Relaxed structures from a DFT study of these cases:
- off-center Co on Zr's site in ZrSi2 (Cmcm)
- Co on Si's site in ZrSi2 (Cmcm)

They can include metastable forms and reference structures, such as a clean host or a free molecule. Learned potentials proposed many of the starting structures, and made any amorphous part.

A periodic cell (CoSi144Zr71), relaxed in r2SCAN:
216
Lattice="-11.0661 0 10.9963 -11.0661 0 -10.9963 0 -14.8708 10.9963" pbc="T T T"
Si -12.92 -0.668 -8.323
Si -9.228 -0.765 -8.25
Si -9.23 -3.71 -6.417
Zr -11.081 -1.566 -6.432
Si -11.075 -8.208 -4.576
Zr -12.915 -5.862 -4.581
Zr -9.229 -5.861 -4.582
Si -11.071 -3.719 -4.59
Si -7.381 -3.722 -4.581
Si -16.594 -0.766 -4.592
Si -12.915 -0.766 -4.592
Si -9.229 -0.773 -4.594
Si -5.546 -0.731 -4.56
Si -12.912 -3.714 -2.752
Si -9.223 -3.711 -2.755
Zr -14.755 -1.574 -2.754
Zr -11.07 -1.576 -2.754
Si -11.07 -6.671 -2.748
Si -5.54 -3.718 -2.747
Zr -7.388 -1.586 -2.74
Zr -11.076 -13.31 -0.922
Si -9.231 -11.164 -0.916
Si -12.918 -11.147 -0.866
Si -14.755 -8.228 -0.901
Si -11.065 -8.2 -0.914
Si -7.381 -8.205 -0.915
Zr -16.598 -5.862 -0.916
Zr -12.912 -5.862 -0.916
Zr -9.224 -5.864 -0.916
Zr -5.534 -5.87 -0.918
Si -14.755 -3.723 -0.918
Si -11.065 -3.722 -0.918
Si -7.377 -3.729 -0.92
Si -20.284 -0.775 -0.921
Si -16.598 -0.768 -0.918
Si -12.911 -0.768 -0.918
Si -9.225 -0.775 -0.921
Si -5.504 -0.741 -0.921
Si -1.874 -0.741 -0.921
Si -7.379 -11.151 0.916
Si -11.07 -11.144 0.906
Zr -12.895 -8.977 0.939
Zr -9.22 -9.01 0.92
Si -14.755 -6.665 0.919
Si -11.061 -6.66 0.921
Si -7.378 -6.669 0.917
Si -16.601 -3.713 0.916
Si -12.908 -3.713 0.916
Si -9.213 -3.707 0.917
Si -5.537 -3.718 0.906
Zr -18.444 -1.575 0.914
Zr -14.755 -1.576 0.918
Zr -11.065 -1.575 0.914
Zr -7.381 -1.58 0.899
Zr -3.689 -1.592 0.922
Si -14.755 -11.017 1.033
Zr -11.096 -13.291 2.716
Zr -7.386 -13.3 2.743
Zr -5.532 -5.867 2.75
Zr -1.845 -5.867 2.75
Si -7.369 -3.716 2.741
Si -3.689 -3.718 2.731
Si -0.008 -3.716 2.741
Si -16.601 -0.772 2.748
Si -12.908 -0.772 2.748
Si -9.215 -0.765 2.747
Si -5.524 -0.668 2.674
Zr -14.755 -13.26 2.763
Si -9.228 -11.161 2.752
Si -5.536 -11.162 2.751
Si -16.604 -11.133 2.767
Si -12.906 -11.133 2.767
Si -18.455 -8.193 2.759
Si -14.755 -8.186 2.764
Si -11.054 -8.193 2.759
Si -7.375 -8.205 2.752
Si -3.689 -8.208 2.75
Zr -20.293 -5.859 2.751
Zr -16.603 -5.855 2.753
Zr -12.907 -5.855 2.753
Zr -9.216 -5.859 2.751
Si -18.448 -3.721 2.751
Si -14.755 -3.72 2.756
Si -11.061 -3.721 2.751
Zr -3.689 -1.557 4.55
Si -12.915 -14.103 4.569
Si -9.23 -14.089 4.575
Si -7.37 -11.158 4.595
Si -3.689 -11.151 4.598
Si -14.755 -11.128 4.608
Si -11.06 -11.149 4.583
Zr -16.605 -8.998 4.595
Zr -12.904 -8.998 4.595
Zr -9.216 -9.016 4.588
Zr -5.532 -9.017 4.585
Si -18.45 -6.661 4.587
Si -14.755 -6.653 4.589
Si -11.059 -6.661 4.587
Si -7.373 -6.673 4.585
Si -3.689 -6.679 4.586
Si -16.6 -3.709 4.587
Si -12.91 -3.709 4.587
Si -9.213 -3.71 4.579
Si -5.526 -3.707 4.571
Si -1.852 -3.707 4.571
Zr -18.447 -1.575 4.58
Zr -14.755 -1.571 4.591
Zr -11.063 -1.575 4.58
Zr -7.363 -1.566 4.565
Zr -18.442 -13.298 6.411
Zr -14.755 -13.292 6.414
Zr -11.067 -13.298 6.411
Zr -7.365 -13.312 6.425
Zr -3.689 -13.314 6.395
Si -16.601 -11.154 6.42
Si -12.908 -11.154 6.42
Si -9.211 -11.166 6.422
Si -5.521 -11.173 6.433
Si -1.856 -11.173 6.433
Si -18.451 -8.203 6.419
Si -14.755 -8.198 6.419
Si -11.058 -8.203 6.419
Si -7.369 -8.208 6.42
Si -3.689 -8.221 6.422
Zr -16.604 -5.863 6.416
Zr -12.905 -5.863 6.416
Zr -9.215 -5.861 6.414
Zr -5.528 -5.862 6.416
Si -14.755 -3.721 6.427
Si -11.063 -3.722 6.415
Si -7.372 -3.719 6.406
Si -3.689 -3.717 6.403
Si -9.215 -0.773 6.403
Si -12.897 -0.731 6.436
Si -16.597 -14.106 8.243
Si -12.912 -14.106 8.243
Si -9.212 -14.115 8.243
Si -18.449 -6.668 8.249
Si -14.755 -6.665 8.249
Si -11.06 -6.668 8.249
Si -7.374 -6.671 8.248
Si -12.904 -3.718 8.249
Si -9.221 -3.711 8.242
Si -5.532 -3.714 8.244
Zr -14.755 -1.593 8.221
Zr -7.374 -1.576 8.242
Si -5.398 -14.058 8.315
Si -18.448 -11.151 8.25
Si -11.062 -11.151 8.25
Si -7.358 -11.162 8.272
Si -0.02 -11.162 8.272
Si -14.755 -11.147 8.251
Zr -20.291 -9.016 8.251
Zr -16.602 -9.01 8.251
Zr -12.908 -9.01 8.251
Zr -9.218 -9.016 8.251
Zr -5.529 -9.032 8.261
Zr -1.848 -9.032 8.261
Si -3.689 -6.689 8.253
Zr -11.056 -1.586 8.256
Si -3.689 -11.25 8.363
Zr -18.448 -13.301 10.078
Zr -14.755 -13.299 10.081
Zr -11.062 -13.301 10.078
Zr -7.368 -13.31 10.074
Si -16.602 -11.16 10.081
Si -12.908 -11.16 10.081
Si -9.213 -11.164 10.08
Si -5.526 -11.147 10.13
Si -14.755 -8.204 10.082
Si -11.062 -8.205 10.082
Si -7.379 -8.2 10.082
Zr -12.909 -5.87 10.079
Zr -9.22 -5.864 10.08
Si -14.755 -3.731 10.075
Si -11.067 -3.729 10.076
Si -7.378 -3.722 10.079
Co -3.689 -12.482 10.428
Si -5.317 -13.928 11.748
Si -2.06 -13.928 11.748
Si -20.307 -14.107 11.905
Si -16.6 -14.106 11.914
Si -12.91 -14.106 11.914
Si -9.202 -14.107 11.905
Si -14.755 -11.152 11.917
Si -11.064 -11.151 11.913
Si -7.374 -11.144 11.902
Zr -16.6 -9.014 11.914
Zr -12.91 -9.014 11.914
Zr -9.223 -9.01 11.916
Zr -5.549 -8.977 11.935
Si -14.755 -6.669 11.914
Si -11.066 -6.669 11.914
Si -7.383 -6.66 11.918
Si -12.906 -3.718 11.902
Si -9.23 -3.707 11.913
Zr -11.062 -1.58 11.895
Zr -11.058 -13.3 13.74
Zr -7.347 -13.291 13.713
Si -12.907 -11.162 13.748
Si -9.215 -11.161 13.749
Si -11.068 -8.205 13.748
Zr -14.755 -13.3 13.752
Si -16.608 -14.114 15.576
Si -12.902 -14.114 15.576
Si -9.213 -14.089 15.572
Si -5.528 -14.103 15.565
Si -11.073 -11.158 15.591
Si -7.383 -11.149 15.58
Zr -12.911 -9.017 15.581
Zr -9.227 -9.016 15.585
Si -11.07 -6.673 15.582
Zr -11.078 -13.312 17.422
Si -9.233 -11.166 17.418
Si -9.231 -14.115 19.239
Si -13.045 -14.058 19.311

A periodic cell (CoSi143Zr72, net moment 1 μB), relaxed in r2SCAN:
216
Lattice="-11.0661 0 10.9963 -11.0661 0 -10.9963 0 -14.8708 10.9963" pbc="T T T"
Si -9.225 -0.765 -8.251
Si -12.91 -0.761 -8.232
Si -12.91 -3.715 -6.412
Si -9.22 -3.713 -6.414
Zr -11.066 -1.576 -6.412
Si -11.067 -8.217 -4.582
Zr -12.91 -5.866 -4.58
Zr -9.223 -5.862 -4.582
Si -11.066 -3.725 -4.582
Si -16.601 -0.768 -4.581
Si -12.91 -0.769 -4.578
Si -9.22 -0.768 -4.581
Si -5.528 -0.764 -4.59
Si -11.066 -6.679 -2.749
Si -12.91 -3.717 -2.749
Si -9.218 -3.714 -2.749
Zr -14.755 -1.577 -2.749
Zr -11.066 -1.577 -2.749
Zr -7.374 -1.572 -2.749
Si -1.844 -0.628 -0.965
Zr -11.06 -13.309 -0.901
Si -9.231 -11.166 -0.916
Si -14.754 -8.217 -0.917
Si -11.067 -8.217 -0.917
Si -7.379 -8.205 -0.916
Zr -16.598 -5.862 -0.916
Zr -12.91 -5.866 -0.918
Zr -9.223 -5.862 -0.916
Zr -5.534 -5.861 -0.914
Si -14.755 -3.725 -0.916
Si -11.066 -3.725 -0.916
Si -7.377 -3.722 -0.917
Si -3.687 -3.715 -0.919
Si -20.293 -0.764 -0.908
Si -16.601 -0.768 -0.917
Si -12.91 -0.769 -0.92
Si -9.22 -0.768 -0.917
Si -5.528 -0.764 -0.908
Si -11.07 -11.155 0.912
Si -7.379 -11.148 0.914
Zr -12.91 -9.009 0.921
Zr -9.221 -9.01 0.918
Si -14.755 -6.674 0.915
Si -11.066 -6.674 0.915
Si -7.377 -6.668 0.916
Si -16.6 -3.713 0.916
Si -12.91 -3.715 0.914
Si -9.22 -3.713 0.916
Si -5.526 -3.71 0.916
Si -1.844 -3.71 0.916
Zr -18.444 -1.574 0.919
Zr -14.755 -1.576 0.914
Zr -11.066 -1.576 0.914
Zr -7.377 -1.574 0.919
Zr -3.675 -1.565 0.912
Zr -7.377 -13.295 2.749
Si -18.443 -8.203 2.749
Si -7.377 -8.203 2.749
Si -3.689 -8.204 2.747
Zr -16.599 -5.86 2.748
Zr -12.91 -5.861 2.746
Zr -9.222 -5.86 2.748
Si -18.443 -3.722 2.749
Si -7.377 -3.722 2.749
Si -3.686 -3.72 2.745
Si -12.91 -0.761 2.734
Si -5.53 -0.765 2.745
Zr -14.754 -13.293 2.763
Zr -11.066 -13.293 2.763
Si -12.91 -11.155 2.754
Si -9.221 -11.156 2.752
Si -14.755 -8.204 2.751
Si -11.066 -8.204 2.751
Zr -20.288 -5.86 2.75
Zr -5.533 -5.86 2.75
Zr -1.844 -5.861 2.752
Si -14.752 -3.72 2.753
Si -11.068 -3.72 2.753
Si -16.596 -0.765 2.753
Si -9.225 -0.765 2.753
Si -12.91 -14.102 4.594
Si -9.218 -14.105 4.585
Si -3.685 -11.155 4.586
Si -18.445 -11.148 4.584
Si -14.755 -11.144 4.584
Si -11.066 -11.144 4.584
Si -7.376 -11.148 4.584
Zr -16.599 -9.008 4.584
Zr -12.91 -9.006 4.586
Zr -9.221 -9.008 4.584
Zr -5.533 -9.01 4.58
Si -18.443 -6.668 4.582
Si -14.755 -6.663 4.581
Si -11.065 -6.663 4.581
Si -7.377 -6.668 4.582
Si -3.688 -6.674 4.584
Si -16.592 -3.71 4.582
Si -12.91 -3.71 4.582
Si -9.228 -3.71 4.582
Si -5.534 -3.713 4.582
Zr -18.443 -1.574 4.579
Zr -14.741 -1.565 4.586
Zr -11.079 -1.565 4.586
Zr -7.378 -1.574 4.579
Zr -3.689 -1.576 4.584
Zr -18.447 -13.3 6.418
Zr -14.757 -13.295 6.417
Zr -11.064 -13.295 6.417
Zr -7.373 -13.3 6.418
Zr -3.695 -13.309 6.399
Si -16.604 -11.157 6.416
Si -12.91 -11.155 6.417
Si -9.217 -11.157 6.416
Si -5.524 -11.166 6.414
Si -18.445 -8.205 6.414
Si -14.755 -8.196 6.416
Si -11.065 -8.196 6.416
Si -7.376 -8.205 6.414
Si -3.688 -8.217 6.415
Zr -16.6 -5.861 6.413
Zr -12.91 -5.86 6.412
Zr -9.22 -5.861 6.413
Zr -5.532 -5.862 6.415
Si -18.443 -3.722 6.416
Si -14.753 -3.715 6.417
Si -11.067 -3.715 6.417
Si -7.378 -3.722 6.416
Si -3.689 -3.725 6.414
Si -9.227 -0.764 6.407
Si -12.91 -0.628 6.463
Si -16.601 -14.107 8.247
Si -12.91 -14.104 8.247
Si -9.22 -14.107 8.247
Si -5.509 -14.111 8.247
Si -3.673 -11.182 8.247
Si -18.447 -11.148 8.247
Si -14.756 -11.145 8.247
Si -11.065 -11.145 8.247
Si -7.374 -11.148 8.247
Zr -20.286 -9.012 8.247
Zr -16.598 -9.008 8.247
Zr -12.91 -9.006 8.247
Zr -9.222 -9.008 8.247
Zr -5.535 -9.012 8.247
Zr -1.844 -9.018 8.247
Si -18.445 -6.669 8.247
Si -14.756 -6.659 8.247
Si -11.065 -6.659 8.247
Si -7.376 -6.669 8.247
Si -3.689 -6.679 8.247
Si -16.588 -3.706 8.247
Si -12.91 -3.706 8.247
Si -9.233 -3.706 8.247
Si -5.537 -3.714 8.247
Zr -14.763 -1.578 8.247
Zr -11.058 -1.578 8.247
Zr -7.381 -1.572 8.247
Zr -18.447 -13.3 10.076
Zr -14.757 -13.295 10.077
Zr -11.064 -13.295 10.077
Zr -7.373 -13.3 10.076
Zr -3.695 -13.309 10.095
Si -16.604 -11.157 10.078
Si -12.91 -11.155 10.077
Si -9.217 -11.157 10.078
Si -5.524 -11.166 10.081
Si -1.844 -11.184 10.068
Si -14.755 -8.196 10.079
Si -11.065 -8.196 10.079
Si -7.376 -8.205 10.08
Zr -12.91 -5.86 10.082
Zr -9.22 -5.861 10.082
Si -11.067 -3.715 10.078
Si -7.378 -3.722 10.079
Si -20.29 -14.088 11.917
Si -16.603 -14.105 11.909
Si -12.91 -14.102 11.9
Si -9.218 -14.105 11.909
Si -5.53 -14.088 11.917
Si -1.844 -14.115 11.938
Si -3.685 -11.155 11.908
Si -14.755 -11.144 11.91
Si -11.066 -11.144 11.91
Si -7.376 -11.148 11.911
Zr -16.599 -9.008 11.911
Zr -12.91 -9.006 11.909
Zr -9.221 -9.008 11.911
Zr -5.533 -9.01 11.915
Si -14.755 -6.663 11.914
Si -11.065 -6.663 11.914
Si -7.377 -6.668 11.913
Si -9.228 -3.71 11.913
Zr -11.079 -1.565 11.908
Zr -14.754 -13.293 13.731
Zr -11.066 -13.293 13.731
Zr -7.377 -13.295 13.745
Si -16.6 -11.156 13.743
Si -12.91 -11.155 13.741
Si -9.221 -11.156 13.743
Si -5.534 -11.156 13.748
Si -11.066 -8.204 13.743
Si -11.068 -3.72 13.741
Si -16.596 -14.088 15.574
Si -12.91 -14.115 15.553
Si -9.224 -14.088 15.574
Si -5.537 -14.105 15.581
Si -11.07 -11.155 15.583
Zr -12.91 -9.009 15.573
Zr -9.221 -9.01 15.576
Si -11.066 -6.674 15.58
Zr -11.06 -13.309 17.395
Si -12.91 -11.184 17.423
Si -9.231 -11.166 17.41
Co -12.91 -14.182 19.244
Si -9.246 -14.111 19.244
Si -11.082 -11.182 19.244

A periodic cell (CoSi143Zr72, net moment 1.7 μB), relaxed in r2SCAN:
216
Lattice="-11.0661 0 10.9963 -11.0661 0 -10.9963 0 -14.8708 10.9963" pbc="T T T"
Si -12.91 -0.737 -8.265
Si -9.22 -0.765 -8.247
Si -12.91 -3.715 -6.412
Si -9.223 -3.712 -6.414
Zr -11.07 -1.573 -6.419
Si -11.052 -8.199 -4.597
Zr -12.91 -5.867 -4.578
Zr -9.222 -5.863 -4.578
Si -11.067 -3.726 -4.583
Si -16.597 -0.771 -4.583
Si -12.91 -0.769 -4.583
Si -9.224 -0.771 -4.583
Si -5.535 -0.765 -4.582
Si -11.145 -11.149 -2.669
Si -11.062 -6.708 -2.73
Si -16.597 -3.717 -2.748
Si -12.91 -3.723 -2.746
Si -9.224 -3.717 -2.748
Si -5.532 -3.709 -2.749
Zr -14.753 -1.579 -2.75
Zr -11.068 -1.579 -2.75
Zr -7.38 -1.575 -2.749
Zr -11.031 -13.325 -0.916
Co -12.91 -10.967 -0.916
Si -14.717 -8.322 -0.916
Si -11.103 -8.322 -0.916
Si -7.379 -8.205 -0.916
Zr -16.604 -5.861 -0.916
Zr -12.91 -5.879 -0.916
Zr -9.217 -5.861 -0.916
Zr -5.531 -5.858 -0.916
Si -14.754 -3.73 -0.916
Si -11.067 -3.73 -0.916
Si -7.381 -3.723 -0.916
Si -3.689 -3.716 -0.916
Si -20.289 -0.753 -0.916
Si -16.597 -0.77 -0.916
Si -12.91 -0.771 -0.916
Si -9.224 -0.77 -0.916
Si -5.532 -0.753 -0.916
Si -1.844 -0.725 -0.916
Si -11.145 -11.149 0.836
Si -7.381 -11.149 0.916
Zr -9.213 -9.011 0.92
Si -14.759 -6.708 0.897
Si -11.062 -6.708 0.897
Si -7.378 -6.669 0.916
Si -20.289 -3.709 0.916
Si -16.597 -3.717 0.915
Si -12.91 -3.723 0.914
Si -9.224 -3.717 0.915
Si -5.532 -3.709 0.916
Si -1.844 -3.707 0.916
Zr -18.441 -1.575 0.916
Zr -14.753 -1.579 0.917
Zr -11.068 -1.579 0.917
Zr -7.38 -1.575 0.916
Zr -3.687 -1.569 0.916
Zr -12.91 -8.97 0.987
Si -9.242 -11.156 2.728
Si -18.443 -8.201 2.749
Si -7.377 -8.201 2.749
Si -3.691 -8.2 2.747
Zr -20.288 -5.859 2.747
Zr -16.599 -5.863 2.746
Zr -12.91 -5.867 2.746
Zr -9.222 -5.863 2.746
Zr -5.533 -5.859 2.747
Zr -1.844 -5.858 2.746
Si -18.443 -3.723 2.748
Si -7.378 -3.723 2.748
Si -3.688 -3.717 2.745
Si -12.91 -0.769 2.75
Si -5.535 -0.765 2.749
Zr -14.758 -13.293 2.757
Zr -11.063 -13.293 2.757
Zr -7.374 -13.297 2.75
Si -12.91 -11.156 2.757
Si -14.769 -8.199 2.765
Si -11.052 -8.199 2.765
Si -14.753 -3.726 2.75
Si -11.067 -3.726 2.75
Si -16.597 -0.771 2.75
Si -9.224 -0.771 2.75
Si -12.91 -14.101 4.582
Si -9.222 -14.103 4.583
Si -18.443 -11.149 4.582
Si -14.756 -11.147 4.583
Si -11.065 -11.147 4.583
Si -7.377 -11.149 4.582
Si -3.69 -11.147 4.58
Zr -16.603 -9.008 4.586
Zr -12.91 -9.007 4.592
Zr -9.218 -9.008 4.586
Zr -5.537 -9.008 4.577
Si -18.443 -6.663 4.582
Si -14.756 -6.659 4.586
Si -11.064 -6.659 4.586
Si -7.377 -6.663 4.582
Si -3.69 -6.659 4.578
Si -16.598 -3.712 4.582
Si -12.91 -3.715 4.579
Si -9.223 -3.712 4.582
Si -5.532 -3.712 4.582
Zr -18.443 -1.578 4.582
Zr -14.751 -1.573 4.586
Zr -11.07 -1.573 4.586
Zr -7.377 -1.578 4.582
Zr -3.685 -1.573 4.577
Zr -18.44 -13.297 6.413
Zr -14.755 -13.296 6.417
Zr -11.066 -13.296 6.417
Zr -7.38 -13.297 6.413
Zr -3.692 -13.293 6.407
Si -16.6 -11.158 6.415
Si -12.91 -11.158 6.419
Si -9.221 -11.158 6.415
Si -5.513 -11.156 6.435
Si -18.443 -8.201 6.414
Si -14.757 -8.2 6.416
Si -11.064 -8.2 6.416
Si -7.377 -8.201 6.414
Si -3.703 -8.199 6.399
Zr -16.599 -5.859 6.417
Zr -12.91 -5.858 6.417
Zr -9.222 -5.859 6.417
Zr -5.533 -5.863 6.418
Si -18.444 -3.723 6.416
Si -14.754 -3.717 6.419
Si -11.067 -3.717 6.419
Si -7.377 -3.723 6.416
Si -3.687 -3.726 6.414
Si -9.22 -0.765 6.415
Si -12.91 -0.737 6.432
Si -16.596 -14.107 8.246
Si -12.91 -14.107 8.247
Si -9.224 -14.107 8.246
Si -5.539 -14.097 8.242
Si -18.447 -11.149 8.248
Si -14.754 -11.148 8.249
Si -11.067 -11.148 8.249
Si -7.374 -11.149 8.248
Zr -20.279 -9.011 8.243
Zr -16.598 -9.009 8.247
Zr -12.91 -9.008 8.249
Zr -9.223 -9.009 8.247
Zr -5.542 -9.011 8.243
Zr -1.844 -8.97 8.177
Si -18.444 -6.669 8.248
Si -14.754 -6.665 8.249
Si -11.066 -6.665 8.249
Si -7.377 -6.669 8.248
Si -12.91 -3.707 8.247
Si -9.223 -3.709 8.248
Zr -14.753 -1.569 8.248
Zr -11.067 -1.569 8.248
Zr -7.375 -1.575 8.248
Si -3.609 -11.149 8.327
Si -3.693 -6.708 8.266
Zr -18.433 -13.298 10.08
Zr -14.753 -13.298 10.08
Zr -11.068 -13.298 10.08
Zr -7.387 -13.298 10.08
Zr -3.724 -13.325 10.08
Si -20.289 -11.164 10.08
Si -16.597 -11.158 10.08
Si -12.91 -11.157 10.08
Si -9.224 -11.158 10.08
Si -5.532 -11.164 10.08
Si -14.755 -8.201 10.08
Si -11.066 -8.201 10.08
Si -7.376 -8.205 10.08
Zr -12.91 -5.856 10.08
Zr -9.223 -5.858 10.08
Si -11.066 -3.716 10.08
Si -7.374 -3.723 10.08
Si -3.609 -11.149 11.833
Si -20.281 -14.097 11.918
Si -16.596 -14.107 11.914
Si -12.91 -14.107 11.913
Si -9.224 -14.107 11.914
Si -5.539 -14.097 11.918
Si -1.844 -14.02 11.897
Si -14.754 -11.148 11.911
Si -11.067 -11.148 11.911
Si -7.374 -11.149 11.912
Zr -16.598 -9.009 11.913
Zr -12.91 -9.008 11.911
Zr -9.223 -9.009 11.913
Zr -5.542 -9.011 11.917
Si -14.754 -6.665 11.911
Si -11.066 -6.665 11.911
Si -7.377 -6.669 11.912
Zr -11.067 -1.569 11.912
Zr -14.755 -13.296 13.743
Zr -11.066 -13.296 13.743
Zr -7.38 -13.297 13.747
Si -16.6 -11.158 13.745
Si -12.91 -11.158 13.741
Si -9.221 -11.158 13.745
Si -5.513 -11.156 13.725
Si -11.064 -8.2 13.744
Si -11.067 -3.717 13.741
Si -16.599 -14.103 15.577
Si -12.91 -14.101 15.578
Si -9.222 -14.103 15.577
Si -5.533 -14.103 15.579
Si -11.065 -11.147 15.576
Zr -12.91 -9.007 15.568
Zr -9.218 -9.008 15.574
Si -11.064 -6.659 15.574
Zr -11.063 -13.293 17.403
Si -12.91 -11.156 17.402
Si -9.242 -11.156 17.432
Si -9.215 -14.097 19.239
Si -12.91 -14.02 19.259
